Relaxed structures: Fm-3m Cu(100) on P42/mnm Bi2MgO6(100)

8 cells of Cu(100) on 1 of Bi2MgO6(100), with [011] along [010]; the film is strained by −3.3% and −4.4% in the plane and +4.6% along its normal. The learned potential PET-MAD placed the film on the substrate, for up to three pairs of terminations. DFT then relaxed up to 6 Å on each side of the interface, with the rest of the substrate held and the rest of the film rigid, and the same atoms of each slab alone.

The interface (Bi20Cu56Mg10O60), relaxed in r2SCAN+rVV10:
146
Lattice="4.826 0 0 0 9.7636 0 0 0 51.2" pbc="T T F"
O 0.417 8.367 6.883
O 4.295 9.166 7.244
O 2.982 6.194 7.445
Bi 2.434 7.954 8.306
Bi 2.457 1.627 8.428
Mg 2.328 4.993 8.836
O 1.436 3.274 9.22
O 1.54 9.762 9.3
O 1.403 6.548 9.486
O 3.96 1.64 9.869
O 3.925 4.832 9.933
O 3.859 8.112 9.898
Mg 0.007 9.736 10.823
Bi 0.037 3.242 10.92
Bi 4.788 6.547 10.938
O 0.978 1.598 11.743
O 0.997 4.881 11.793
O 0.891 8.175 11.852
O 3.352 0.003 12.322
O 3.339 3.256 12.346
O 3.304 6.475 12.371
Bi 2.413 1.628 13.315
Mg 2.413 4.882 13.315
Bi 2.413 8.135 13.315
O 1.486 3.273 14.242
O 1.486 6.491 14.242
O 1.458 0 14.27
O 3.899 1.609 14.802
O 3.871 4.882 14.774
O 3.899 8.155 14.802
Mg 0 0 15.728
Bi 0 3.253 15.728
Bi 0 6.51 15.728
O 0.927 1.609 16.655
O 0.955 4.882 16.683
O 0.927 8.155 16.655
O 3.368 0 17.187
O 3.34 3.273 17.215
O 3.34 6.491 17.215
Bi 2.413 1.628 18.141
Mg 2.413 4.882 18.141
Bi 2.413 8.135 18.141
O 1.458 0 19.096
O 1.486 3.273 19.068
O 1.486 6.491 19.068
O 3.899 1.609 19.628
O 3.871 4.882 19.6
O 3.899 8.155 19.628
Mg 0 0 20.554
Bi 0 3.253 20.554
Bi 0 6.51 20.554
O 0.927 1.609 21.481
O 0.955 4.882 21.509
O 0.927 8.155 21.481
O 3.368 0 22.013
O 3.34 3.273 22.041
O 3.34 6.491 22.041
Bi 2.413 1.628 22.967
Mg 2.413 4.882 22.967
Bi 2.413 8.135 22.967
O 1.458 0 23.922
O 1.486 3.273 23.894
O 1.486 6.491 23.894
O 3.871 4.882 24.426
O 3.899 1.609 24.454
O 3.899 8.155 24.454
Mg 0 0 25.38
Bi 0 3.253 25.38
Bi 0 6.51 25.38
O 0.93 1.595 26.326
O 0.953 4.889 26.363
O 0.909 8.164 26.354
O 3.403 3.285 26.929
O 3.44 0.004 26.964
O 3.387 6.484 26.951
Bi 2.411 1.659 27.769
Mg 2.427 4.876 27.83
Bi 2.396 8.115 27.784
O 1.478 3.265 28.715
O 1.49 0.012 28.838
O 1.48 6.484 28.81
O 3.793 1.662 29.402
O 3.753 8.119 29.398
O 3.835 4.847 29.552
Mg 4.648 9.761 29.853
Bi 0.069 3.184 30.305
Bi 0.012 6.546 30.295
O 0.08 9.634 31.802
O 3.472 2.639 32.326
O 1.124 5.219 32.29
Cu 3.672 8.688 32.946
Cu 1.312 8.784 32.997
Cu 4.812 1.327 33.222
Cu 2.345 6.503 33.231
Cu 2.372 1.363 33.308
Cu 2.329 3.949 33.256
Cu 4.739 6.437 33.348
Cu 4.743 3.899 33.357
Cu 1.151 0.241 35.144
Cu 3.561 0.226 35.147
Cu 1.145 2.657 35.122
Cu 3.525 5.136 35.148
Cu 3.492 7.576 35.108
Cu 3.562 2.674 35.163
Cu 1.126 5.115 35.19
Cu 1.101 7.581 35.167
Cu 2.348 1.46 37.017
Cu 4.759 1.456 37.011
Cu 2.34 3.894 37.007
Cu 4.75 3.898 37.016
Cu 2.323 6.342 37.022
Cu 4.733 6.353 37.006
Cu 2.333 8.783 37.013
Cu 4.741 8.784 37.003
Cu 1.128 0.239 38.872
Cu 3.541 0.239 38.872
Cu 1.128 2.68 38.872
Cu 3.541 2.68 38.872
Cu 1.128 5.121 38.872
Cu 3.541 5.121 38.872
Cu 1.128 7.562 38.872
Cu 3.541 7.562 38.872
Cu 2.335 1.46 40.714
Cu 4.748 1.46 40.714
Cu 2.335 3.901 40.714
Cu 4.748 3.901 40.714
Cu 2.335 6.342 40.714
Cu 4.748 6.342 40.714
Cu 2.335 8.783 40.714
Cu 4.748 8.783 40.714
Cu 1.128 0.237 42.567
Cu 3.541 0.237 42.567
Cu 1.128 2.678 42.567
Cu 3.541 2.678 42.567
Cu 1.128 5.119 42.567
Cu 3.541 5.119 42.567
Cu 1.128 7.56 42.567
Cu 3.541 7.56 42.567
Cu 2.335 1.458 44.377
Cu 4.748 1.458 44.377
Cu 2.335 3.899 44.377
Cu 4.748 3.899 44.377
Cu 2.335 6.34 44.377
Cu 4.748 6.34 44.377
Cu 2.335 8.781 44.377
Cu 4.748 8.781 44.377

The strained slab of Fm-3m Cu(100) alone (Cu56), relaxed in r2SCAN+rVV10:
56
Lattice="4.826 0 0 0 9.7636 0 0 0 25.6" pbc="T T F"
Cu 2.348 1.453 7.296
Cu 4.761 1.453 7.296
Cu 2.348 3.894 7.296
Cu 4.761 3.894 7.296
Cu 2.348 6.335 7.296
Cu 4.761 6.335 7.296
Cu 2.348 8.776 7.296
Cu 4.761 8.776 7.296
Cu 1.14 0.233 9.106
Cu 3.553 0.233 9.106
Cu 1.14 2.674 9.106
Cu 3.553 2.674 9.106
Cu 1.14 5.114 9.106
Cu 3.553 5.114 9.106
Cu 1.14 7.555 9.106
Cu 3.553 7.555 9.106
Cu 2.346 1.454 10.957
Cu 4.759 1.454 10.957
Cu 2.346 3.894 10.957
Cu 4.759 3.894 10.957
Cu 2.346 6.335 10.957
Cu 4.759 6.335 10.957
Cu 2.346 8.776 10.957
Cu 4.759 8.776 10.957
Cu 1.14 0.233 12.799
Cu 3.553 0.233 12.799
Cu 1.14 2.674 12.799
Cu 3.553 2.674 12.799
Cu 1.14 5.115 12.799
Cu 3.553 5.115 12.799
Cu 1.14 7.556 12.799
Cu 3.553 7.556 12.799
Cu 2.347 1.454 14.641
Cu 4.76 1.454 14.641
Cu 2.347 3.895 14.641
Cu 4.76 3.895 14.641
Cu 2.347 6.336 14.641
Cu 4.76 6.336 14.641
Cu 2.347 8.777 14.641
Cu 4.76 8.777 14.641
Cu 1.139 0.231 16.494
Cu 3.553 0.231 16.494
Cu 1.139 2.672 16.494
Cu 3.553 2.672 16.494
Cu 1.139 5.113 16.494
Cu 3.553 5.113 16.494
Cu 1.139 7.554 16.494
Cu 3.553 7.554 16.494
Cu 2.347 1.452 18.304
Cu 4.76 1.452 18.304
Cu 2.347 3.893 18.304
Cu 4.76 3.893 18.304
Cu 2.347 6.334 18.304
Cu 4.76 6.334 18.304
Cu 2.347 8.775 18.304
Cu 4.76 8.775 18.304

The interface (Bi20Cu56Mg10O60), relaxed in r2SCAN+rVV10:
146
Lattice="4.826 0 0 0 9.7636 0 0 0 50.4" pbc="T T F"
O 3.228 0.003 6.895
O 3.101 3.218 6.923
O 3.107 6.549 6.924
Bi 2.489 1.655 7.974
Mg 2.482 4.885 7.958
Bi 2.491 8.113 7.974
O 1.325 0 8.748
O 1.348 3.26 8.827
O 1.346 6.506 8.825
O 3.851 1.59 9.515
O 3.821 4.882 9.473
O 3.849 8.175 9.517
Mg 0.003 0 10.408
Bi 4.823 3.255 10.409
Bi 4.823 6.511 10.407
O 0.953 1.609 11.3
O 0.958 4.883 11.345
O 0.952 8.155 11.301
O 3.371 0 11.877
O 3.345 3.265 11.887
O 3.345 6.498 11.888
Bi 2.413 1.628 12.819
Mg 2.413 4.882 12.819
Bi 2.413 8.135 12.819
O 1.486 3.273 13.746
O 1.486 6.491 13.746
O 1.458 0 13.774
O 3.899 1.609 14.305
O 3.871 4.882 14.277
O 3.899 8.155 14.305
Mg 0 0 15.232
Bi 0 3.253 15.232
Bi 0 6.51 15.232
O 0.927 1.609 16.159
O 0.955 4.882 16.187
O 0.927 8.155 16.159
O 3.368 0 16.69
O 3.34 3.273 16.718
O 3.34 6.491 16.718
Bi 2.413 1.628 17.645
Mg 2.413 4.882 17.645
Bi 2.413 8.135 17.645
O 1.458 0 18.6
O 1.486 3.273 18.572
O 1.486 6.491 18.572
O 3.899 1.609 19.131
O 3.871 4.882 19.103
O 3.899 8.155 19.131
Mg 0 0 20.058
Bi 0 3.253 20.058
Bi 0 6.51 20.058
O 0.927 1.609 20.985
O 0.955 4.882 21.013
O 0.927 8.155 20.985
O 3.368 0 21.516
O 3.34 3.273 21.544
O 3.34 6.491 21.544
Bi 2.413 1.628 22.471
Mg 2.413 4.882 22.471
Bi 2.413 8.135 22.471
O 1.458 0 23.426
O 1.486 3.273 23.398
O 1.486 6.491 23.398
O 3.871 4.882 23.929
O 3.899 1.609 23.957
O 3.899 8.155 23.957
Mg 0 0 24.884
Bi 0 3.253 24.884
Bi 0 6.51 24.884
O 0.892 1.622 25.865
O 0.925 4.882 25.875
O 0.892 8.142 25.865
O 3.351 0 26.311
O 3.326 3.263 26.368
O 3.326 6.5 26.368
Bi 2.433 1.623 27.277
Mg 2.383 4.881 27.309
Bi 2.433 8.14 27.277
O 1.501 0 28.242
O 1.55 3.211 28.363
O 1.55 6.552 28.363
O 3.913 4.881 28.6
O 3.872 1.505 28.824
O 3.873 8.257 28.824
Mg 0.151 0 29.634
Bi 4.72 3.214 29.665
Bi 4.72 6.548 29.665
O 0.844 1.389 30.993
O 0.843 8.373 30.992
O 1.277 4.879 31.544
Cu 2.142 1.232 32.352
Cu 2.14 8.52 32.353
Cu 4.502 1.241 32.467
Cu 2.427 3.645 32.501
Cu 2.433 6.108 32.5
Cu 4.501 8.522 32.466
Cu 4.799 3.669 32.562
Cu 4.804 6.095 32.561
Cu 3.48 2.425 34.312
Cu 3.482 7.334 34.311
Cu 0.946 9.761 34.307
Cu 3.335 9.761 34.251
Cu 1.083 2.423 34.359
Cu 1.155 4.879 34.442
Cu 3.564 4.879 34.376
Cu 1.085 7.335 34.36
Cu 2.246 1.209 36.197
Cu 4.652 1.207 36.191
Cu 2.311 3.646 36.221
Cu 4.713 3.643 36.216
Cu 2.312 6.112 36.221
Cu 4.714 6.115 36.216
Cu 2.247 8.55 36.197
Cu 4.653 8.552 36.191
Cu 1.07 2.438 38.061
Cu 3.483 2.438 38.061
Cu 1.07 4.879 38.061
Cu 3.483 4.879 38.061
Cu 1.07 7.32 38.061
Cu 3.483 7.32 38.061
Cu 1.07 9.761 38.061
Cu 3.483 9.761 38.061
Cu 2.277 1.218 39.904
Cu 4.69 1.218 39.904
Cu 2.277 3.659 39.904
Cu 4.69 3.659 39.904
Cu 2.277 6.1 39.904
Cu 4.69 6.1 39.904
Cu 2.277 8.541 39.904
Cu 4.69 8.541 39.904
Cu 1.069 2.436 41.756
Cu 3.482 2.436 41.756
Cu 1.069 4.877 41.756
Cu 3.482 4.877 41.756
Cu 1.069 7.318 41.756
Cu 3.482 7.318 41.756
Cu 1.069 9.759 41.756
Cu 3.482 9.759 41.756
Cu 2.277 1.216 43.566
Cu 4.69 1.216 43.566
Cu 2.277 3.657 43.566
Cu 4.69 3.657 43.566
Cu 2.277 6.098 43.566
Cu 4.69 6.098 43.566
Cu 2.277 8.538 43.566
Cu 4.69 8.538 43.566
